Relaxed structures from a DFT study of C on Ga's site at the As core of the 90° Shockley partial in GaAs (F-43m)

They can include metastable forms and reference structures, such as a clean host or a free molecule. Learned potentials proposed many of the starting structures, and made any amorphous part.

The defect in the dipole's cell (As288CGa287, charge -1), relaxed in r2SCAN with forces of up to 0.13 eV/Å left:
576
Lattice="19.6274 -19.6999 0.0151 21.968 19.6999 -0.0305 0 0 16.0337" pbc="T T T"
Ga 22.703 -15.998 0.009
As 22.608 -13.541 0.007
Ga 17.974 -12.718 0.006
As 17.961 -10.254 0.006
As 10.977 -10.234 0.014
As 24.868 -10.243 0.002
Ga 20.282 -9.436 0.006
As 20.33 -6.976 0.008
As 27.192 -7.009 0.005
Ga 29.496 -6.243 0.023
Ga 8.594 -6.102 0.015
Ga 15.709 -6.135 0
Ga 22.649 -6.15 0.006
As 29.56 -3.798 0.02
As 36.236 -3.837 0.016
As 15.843 -3.68 -0.003
As 22.784 -3.69 0.006
As 8.501 -3.647 0.016
Ga 3.799 -2.858 0.012
Ga 18.205 -2.868 0.004
Ga 25.106 -2.854 0.002
As 18.554 -0.425 0.006
Ga 1.077 0.415 0.016
Ga 20.879 0.42 -0.009
As 21.149 2.869 0
As 14.359 2.995 -0.006
Ga 16.644 3.74 0.004
Ga 23.48 3.708 -0.003
As 30.585 6.149 0.013
As 16.713 6.174 0.009
As 23.587 6.165 -0.002
Ga 19.007 6.98 0.001
Ga 25.918 6.984 -0.003
As 12.129 9.395 -0.009
As 19.025 9.426 0.005
As 25.947 9.447 -0.004
Ga 14.432 10.171 0.034
Ga 21.32 10.261 -0.006
Ga 28.27 10.283 0.007
As 21.277 12.717 -0.01
As 28.242 12.746 -0.008
Ga 16.69 13.43 0.007
Ga 23.578 13.547 -0.014
As 23.464 16.003 -0.024
Ga 18.835 16.797 -0.019
As 3.424 -0.41 0.076
Ga 7.899 0.401 0.059
As 14.409 12.603 0.077
Ga 31.9 -3.233 0.18
As 32.401 -0.824 0.279
Ga 13.895 0.612 0.274
Ga 11.646 0.605 1.305
As 34.568 -0.596 1.77
Ga 12.181 -6.042 1.941
As 12.246 -3.56 1.853
As 10.966 2.926 1.897
Ga 8.696 7.005 1.947
As 16.942 -16.818 1.988
Ga 19.251 -15.989 2.005
As 19.152 -13.535 2.007
As 26.036 -13.508 1.99
Ga 14.454 -12.741 2.006
Ga 21.459 -12.718 2.008
As 14.463 -10.256 2.003
As 21.433 -10.261 2.008
As 28.301 -10.265 1.993
Ga 30.613 -9.522 2.007
Ga 9.816 -9.375 2.023
Ga 16.797 -9.431 2.012
Ga 23.736 -9.434 2.01
As 30.603 -7.097 2.018
As 16.846 -6.962 2.019
As 23.772 -6.982 2.01
As 9.829 -6.882 2.014
Ga 19.184 -6.151 2.014
Ga 26.078 -6.174 2.007
As 5.016 -3.657 2.025
As 19.322 -3.691 2.021
As 26.185 -3.718 2.004
Ga 35.094 -2.983 1.995
Ga 21.662 -2.857 2.008
Ga 28.491 -2.929 2.015
Ga 14.694 -2.807 1.982
As 28.818 -0.477 1.964
As 21.995 -0.41 1.996
Ga 17.517 0.405 2.038
Ga 24.351 0.431 1.954
Ga 39.223 0.426 1.952
As 31.698 2.8 2.019
As 4.223 2.875 1.997
As 17.723 2.862 2.009
As 24.642 2.879 1.994
Ga 34.132 3.569 1.965
Ga 20.027 3.691 2.009
Ga 27.014 3.681 1.992
Ga 6.48 3.752 1.961
Ga 13.21 3.812 1.973
As 20.133 6.146 2.006
As 34.091 6.08 1.974
As 13.268 6.229 2.006
As 27.089 6.152 1.999
Ga 15.576 6.966 2.016
Ga 22.44 6.985 2.004
Ga 29.436 6.964 2.026
As 15.585 9.399 2.035
As 22.473 9.444 2.001
As 29.459 9.453 2.009
Ga 17.874 10.221 2.014
Ga 24.787 10.277 1.999
As 17.836 12.665 2.018
As 24.757 12.739 1.994
Ga 20.112 13.522 1.995
Ga 27.074 13.584 1.998
As 19.997 15.976 1.983
Ga 22.273 16.821 1.978
As 21.922 19.275 1.975
Ga 32.89 -6.327 2.117
Ga 7.34 -2.783 2.063
As 15.222 -0.398 2.066
Ga 4.629 0.428 2.063
As 7.016 -0.332 2.203
Ga 31.13 0.386 2.216
As 32.87 -3.897 2.266
As 11.759 -0.356 3.639
Ga 11.195 -2.744 3.914
As 38.082 -0.43 3.925
Ga 27.697 0.4 3.934
Ga 35.707 0.421 3.862
Ga 9.851 3.799 3.925
As 9.84 6.23 3.944
As 20.415 -16.82 4.01
Ga 22.711 -15.994 4.018
As 15.665 -13.54 4.006
As 22.606 -13.543 4.013
Ga 17.986 -12.717 4.011
Ga 24.899 -12.722 4.009
As 10.979 -10.254 4.018
As 17.968 -10.257 4.012
As 24.862 -10.275 4.011
Ga 27.158 -9.478 4.002
Ga 13.302 -9.382 4
Ga 20.287 -9.44 4.013
As 20.334 -6.982 4.013
As 27.162 -7.044 4.012
As 13.327 -6.891 3.982
Ga 29.47 -6.327 4.018
Ga 22.648 -6.151 4.013
Ga 15.686 -6.107 4.021
Ga 8.672 -5.987 4.024
As 29.471 -3.913 4.01
As 36.228 -3.76 4.015
As 22.779 -3.696 4.01
As 15.79 -3.641 4.033
As 8.697 -3.479 4.03
Ga 3.773 -2.866 4.016
Ga 18.177 -2.851 4.023
Ga 25.096 -2.871 4.007
As 3.421 -0.413 4.014
As 25.387 -0.421 3.988
Ga 1.098 0.425 3.987
Ga 20.898 0.416 4.037
As 28.16 2.831 4.013
As 14.286 2.865 3.961
As 21.165 2.868 4.01
As 35.396 2.863 3.97
As 7.564 3 3.991
Ga 16.584 3.672 4.007
Ga 23.496 3.702 4.004
Ga 37.731 3.699 3.966
As 16.684 6.125 4.017
As 30.599 6.089 4.044
As 23.6 6.165 4.003
Ga 18.985 6.948 4.01
Ga 32.937 6.948 3.989
Ga 12.133 7.009 4.007
Ga 25.931 6.993 4.001
As 12.128 9.436 4.016
As 19.015 9.4 4.011
As 25.97 9.466 3.999
Ga 14.439 10.184 4.042
Ga 21.309 10.249 4.005
Ga 28.3 10.32 4.002
As 21.269 12.705 3.999
As 28.302 12.804 3.996
Ga 16.684 13.488 4.014
Ga 23.568 13.538 3.994
As 23.447 15.993 3.984
Ga 18.845 16.819 3.981
As 18.545 -0.41 4.083
Ga 14.061 0.393 4.053
Ga 30.588 3.584 4.066
As 14.424 12.613 4.084
Ga 31.677 -3.021 4.238
Ga 8.057 0.611 4.29
As 31.208 -0.606 4.65
Ga 10.3 0.598 5.327
As 28.929 -0.599 5.792
As 34.799 -0.473 5.917
Ga 39.249 0.428 5.937
As 10.934 2.921 5.907
As 16.942 -16.818 6.011
Ga 19.253 -15.994 6.018
As 19.151 -13.537 6.02
As 26.035 -13.502 6.027
Ga 14.499 -12.7 6.012
Ga 21.459 -12.721 6.02
As 21.43 -10.264 6.02
As 28.306 -10.26 6.006
As 14.482 -10.229 6.002
Ga 30.609 -9.482 6.034
Ga 9.817 -9.382 6.02
Ga 16.814 -9.421 6.015
Ga 23.732 -9.439 6.013
As 30.606 -7.051 6.044
As 16.861 -6.96 6.011
As 23.764 -6.989 6.019
As 9.828 -6.889 6.024
Ga 26.07 -6.192 6.017
Ga 19.196 -6.15 6.018
Ga 12.178 -6.044 6.006
As 4.989 -3.682 6.012
As 19.336 -3.695 6.016
As 26.151 -3.745 6.021
As 12.234 -3.557 6.007
Ga 28.449 -2.994 5.992
Ga 21.676 -2.862 6.02
Ga 35.083 -2.937 6.01
Ga 7.299 -2.799 6.013
As 22.026 -0.417 6.033
Ga 24.356 0.434 6.022
As 4.215 2.882 6.013
As 17.703 2.855 6.015
As 24.639 2.883 6.013
Ga 13.227 3.706 5.973
Ga 20.021 3.677 6.01
Ga 26.999 3.695 6.001
Ga 34.222 3.69 6.018
Ga 6.484 3.757 6.02
As 20.129 6.136 6.011
As 13.254 6.155 5.995
As 27.084 6.161 6.009
As 34.146 6.158 5.998
Ga 15.554 6.947 6.019
Ga 8.702 7.001 5.965
Ga 22.438 6.974 6.005
Ga 29.429 6.978 6.021
As 15.576 9.389 6.04
As 22.47 9.434 6.005
As 29.456 9.461 6.007
Ga 17.869 10.215 6.009
Ga 24.783 10.265 6.001
As 17.838 12.662 6.002
As 24.747 12.725 5.996
Ga 20.114 13.528 6.001
Ga 27.06 13.566 5.99
As 20.001 15.985 5.989
Ga 22.28 16.829 5.989
As 21.968 19.289 5.969
Ga 32.899 -6.278 6.091
Ga 14.651 -2.78 6.059
As 6.732 -0.391 6.097
Ga 4.445 0.419 6.058
Ga 17.346 0.411 6.081
As 31.901 2.817 6.115
As 32.867 -3.842 6.175
As 14.947 -0.333 6.202
Ga 32.557 0.427 6.409
As 10.189 -0.382 7.639
Ga 10.814 -2.768 7.912
Ga 35.932 0.409 7.873
Ga 9.866 3.77 7.927
As 20.408 -16.821 8.031
Ga 22.703 -15.995 8.03
As 15.67 -13.526 8.024
As 22.611 -13.537 8.026
Ga 17.99 -12.707 8.027
Ga 24.896 -12.678 8.019
As 10.981 -10.236 8.03
As 17.968 -10.245 8.025
As 24.876 -10.234 8.02
Ga 13.315 -9.406 8.011
Ga 20.289 -9.431 8.025
Ga 27.181 -9.434 8.009
As 20.335 -6.971 8.027
As 27.207 -6.986 8.023
As 13.36 -6.932 7.989
Ga 29.509 -6.192 8.042
Ga 8.594 -6.102 8.027
Ga 15.711 -6.134 8.019
Ga 22.654 -6.146 8.026
As 36.231 -3.805 7.993
As 15.846 -3.679 8.016
As 22.791 -3.687 8.029
As 29.57 -3.735 8.037
As 8.499 -3.647 8.031
Ga 3.798 -2.855 8.031
Ga 18.21 -2.867 8.025
Ga 25.115 -2.852 8.026
As 18.564 -0.425 8.028
As 25.568 -0.416 7.972
As 38.219 -0.435 7.97
Ga 20.894 0.416 8.02
Ga 27.984 0.415 7.958
As 35.427 2.839 8.014
As 7.619 2.883 8
As 21.155 2.867 8.018
As 28.202 2.865 7.993
As 14.359 2.993 8.009
Ga 16.644 3.737 8.017
Ga 23.486 3.704 8.015
Ga 37.737 3.713 8.002
As 30.6 6.13 8.024
As 9.835 6.204 7.964
As 16.715 6.17 8.019
As 23.587 6.162 8.013
Ga 12.134 6.976 7.995
Ga 19.008 6.98 8.013
Ga 25.917 6.981 8.013
Ga 32.938 6.972 8.007
As 12.131 9.408 8.007
As 19.028 9.425 8.013
As 25.947 9.445 8.008
Ga 14.429 10.197 8.04
Ga 21.321 10.263 8.009
Ga 28.268 10.286 8.006
As 21.279 12.719 8.006
As 28.24 12.748 7.999
Ga 16.69 13.454 8.002
Ga 23.579 13.55 8.003
As 23.463 16.006 7.997
Ga 18.844 16.8 7.995
As 3.421 -0.407 8.102
Ga 1.072 0.42 8.054
Ga 7.896 0.403 8.077
Ga 30.597 3.64 8.074
As 14.406 12.637 8.077
Ga 31.875 -2.995 8.241
Ga 13.893 0.611 8.288
As 32.429 -0.597 8.732
Ga 11.645 0.605 9.318
As 34.717 -0.642 9.724
As 12.247 -3.557 9.868
As 10.966 2.926 9.91
As 16.945 -16.819 10.039
Ga 19.255 -15.989 10.038
As 19.153 -13.534 10.031
As 26.037 -13.504 10.007
Ga 14.462 -12.732 10.03
Ga 21.461 -12.715 10.028
As 21.437 -10.258 10.027
As 28.303 -10.257 10.009
As 14.467 -10.248 10.024
Ga 30.613 -9.509 10.023
Ga 9.817 -9.367 10.036
Ga 16.801 -9.426 10.031
Ga 23.74 -9.428 10.027
As 30.607 -7.079 10.031
As 16.85 -6.957 10.038
As 23.782 -6.975 10.029
As 9.83 -6.876 10.027
Ga 26.089 -6.161 10.027
Ga 19.189 -6.147 10.033
Ga 12.182 -6.038 9.957
As 5.016 -3.657 10.041
As 19.329 -3.688 10.041
As 26.201 -3.702 10.033
Ga 35.107 -3.061 10.013
Ga 21.672 -2.852 10.031
Ga 28.511 -2.906 10.05
Ga 14.694 -2.805 9.998
As 28.923 -0.459 10.046
As 22.026 -0.407 10.023
Ga 24.399 0.427 9.99
Ga 39.202 0.424 10.027
As 4.224 2.877 10.017
As 17.723 2.863 10.023
As 24.651 2.88 10.01
Ga 34.136 3.595 10.025
Ga 20.026 3.694 10.023
Ga 27.022 3.678 10.026
Ga 6.481 3.755 9.979
Ga 13.21 3.811 9.986
As 20.132 6.149 10.02
As 34.099 6.099 10.007
As 13.268 6.228 10.018
As 27.09 6.153 10.009
Ga 8.697 7.01 9.964
Ga 15.577 6.963 10.022
Ga 22.44 6.986 10.018
Ga 29.426 6.998 10.02
As 15.587 9.394 10.03
As 22.473 9.445 10.016
As 29.454 9.477 10.006
Ga 17.876 10.219 10.018
Ga 24.787 10.277 10.013
As 17.838 12.662 10.01
As 24.757 12.739 10.009
Ga 20.113 13.522 10.012
Ga 27.074 13.583 10.011
As 19.996 15.978 10.002
Ga 22.271 16.822 10
As 21.908 19.276 10.02
Ga 32.895 -6.311 10.125
Ga 7.339 -2.783 10.079
As 15.221 -0.397 10.08
Ga 4.628 0.428 10.086
Ga 17.516 0.407 10.053
As 7.015 -0.332 10.221
As 31.701 2.883 10.156
As 32.858 -3.879 10.255
Ga 31.185 0.497 10.56
As 11.759 -0.356 11.653
Ga 11.195 -2.743 11.93
Ga 35.51 0.387 11.898
Ga 9.852 3.795 11.939
As 20.421 -16.822 12.036
Ga 22.715 -15.993 12.039
As 15.647 -13.556 12.031
As 22.608 -13.541 12.032
Ga 17.972 -12.727 12.032
Ga 24.901 -12.718 12.026
As 17.964 -10.264 12.03
As 24.866 -10.27 12.028
As 10.982 -10.231 12.034
Ga 27.163 -9.47 12.019
Ga 13.304 -9.371 12.019
Ga 20.285 -9.441 12.03
As 20.337 -6.982 12.031
As 27.175 -7.032 12.03
As 13.329 -6.883 11.998
Ga 29.486 -6.312 12.039
Ga 15.688 -6.102 12.039
Ga 22.653 -6.147 12.031
Ga 8.673 -5.984 12.04
As 29.505 -3.886 12.036
As 36.249 -3.824 12.022
As 22.793 -3.69 12.031
As 15.791 -3.637 12.049
As 8.698 -3.478 12.046
Ga 3.773 -2.87 12.035
Ga 25.114 -2.857 12.035
Ga 18.177 -2.847 12.039
As 3.418 -0.417 12.037
As 25.458 -0.409 12.031
As 37.959 -0.442 11.97
Ga 1.093 0.421 12.02
Ga 20.896 0.419 12.046
Ga 27.794 0.431 12.005
As 35.339 2.842 12.038
As 14.286 2.867 11.975
As 21.162 2.872 12.023
As 28.181 2.875 12.042
As 7.565 2.997 12.007
Ga 16.584 3.675 12.021
Ga 23.494 3.706 12.015
Ga 37.69 3.676 12.003
As 16.683 6.128 12.029
As 9.839 6.225 11.958
As 23.601 6.169 12.017
As 30.573 6.203 12.041
Ga 12.132 7.002 12.02
Ga 18.984 6.952 12.023
Ga 25.933 6.997 12.015
Ga 32.93 6.979 12.019
As 12.126 9.426 12.025
As 19.013 9.403 12.023
As 25.97 9.469 12.012
Ga 14.443 10.151 12.041
Ga 21.308 10.248 12.02
Ga 28.298 10.326 12.015
As 21.267 12.704 12.016
As 28.303 12.808 12.009
Ga 16.696 13.435 12.022
Ga 23.567 13.536 12.011
As 23.445 15.991 12.004
Ga 18.837 16.817 12
As 18.543 -0.406 12.097
Ga 14.06 0.394 12.067
As 14.434 12.57 12.067
Ga 30.588 3.749 12.198
Ga 31.731 -3.04 12.293
Ga 8.061 0.608 12.306
As 31.444 -0.593 13.011
Ga 10.303 0.598 13.343
As 29.029 -0.57 13.906
As 10.935 2.92 13.923
As 16.931 -16.83 14.028
Ga 19.244 -15.999 14.035
As 19.144 -13.542 14.037
As 26.032 -13.509 14.043
Ga 14.46 -12.72 14.029
Ga 21.454 -12.723 14.037
As 21.429 -10.265 14.036
As 28.298 -10.276 14.021
As 14.471 -10.242 14.018
Ga 30.601 -9.512 14.047
Ga 9.816 -9.37 14.04
Ga 16.804 -9.429 14.031
Ga 23.733 -9.437 14.029
As 16.857 -6.966 14.027
As 23.772 -6.984 14.035
As 9.829 -6.881 14.042
Ga 19.193 -6.153 14.033
Ga 26.08 -6.182 14.034
Ga 12.178 -6.039 14.023
As 4.992 -3.688 14.03
As 19.333 -3.697 14.03
As 26.179 -3.73 14.043
As 12.234 -3.554 14.023
Ga 35.113 -3.079 14.035
Ga 28.489 -2.974 14.022
Ga 21.672 -2.861 14.032
Ga 7.301 -2.802 14.03
As 34.608 -0.643 13.983
As 22.017 -0.416 14.039
Ga 24.341 0.443 14.02
Ga 39.186 0.411 13.954
As 4.219 2.878 14.03
As 17.701 2.86 14.031
As 24.625 2.89 14.027
Ga 33.995 3.627 14.028
Ga 13.229 3.704 13.989
Ga 20.019 3.682 14.025
Ga 26.982 3.706 14.015
Ga 6.486 3.752 14.036
As 20.127 6.141 14.028
As 34.11 6.123 14.013
As 13.254 6.153 14.01
As 27.082 6.174 14.026
Ga 15.555 6.942 14.036
Ga 8.698 6.988 13.98
Ga 22.439 6.975 14.021
Ga 29.42 7.019 14.049
As 22.47 9.435 14.022
As 29.449 9.491 14.031
Ga 17.869 10.205 14.03
Ga 24.784 10.263 14.018
As 17.837 12.649 14.031
As 24.748 12.723 14.014
Ga 20.11 13.524 14.019
Ga 27.062 13.559 14.01
As 19.993 15.983 14.008
Ga 22.272 16.828 14.007
As 21.928 19.284 13.985
As 30.599 -7.089 14.058
Ga 32.915 -6.4 14.089
Ga 14.65 -2.777 14.075
As 6.738 -0.395 14.113
Ga 4.453 0.416 14.072
Ga 17.34 0.416 14.093
As 31.727 2.667 14.056
As 15.575 9.381 14.055
As 32.905 -3.998 14.161
As 14.943 -0.33 14.217
C 32.737 -0.579 14.441
As 10.193 -0.382 15.657
Ga 10.816 -2.767 15.931
Ga 35.79 0.368 15.936
Ga 9.866 3.765 15.944
As 20.41 -16.825 16.039
As 15.651 -13.541 16.032
Ga 24.892 -12.686 16.035
Ga 27.173 -9.453 16.025
Ga 13.31 -9.407 16.025
As 13.358 -6.933 16.005
As 25.522 -0.411 15.974
As 38.126 -0.445 15.975
Ga 27.909 0.447 15.964
As 35.367 2.818 15.971
As 7.62 2.88 16.017
As 28.184 2.886 16.002
Ga 30.599 3.668 15.96
Ga 37.686 3.694 15.997
As 9.834 6.198 15.981
Ga 12.134 6.966 16.013
Ga 32.925 6.973 16.011
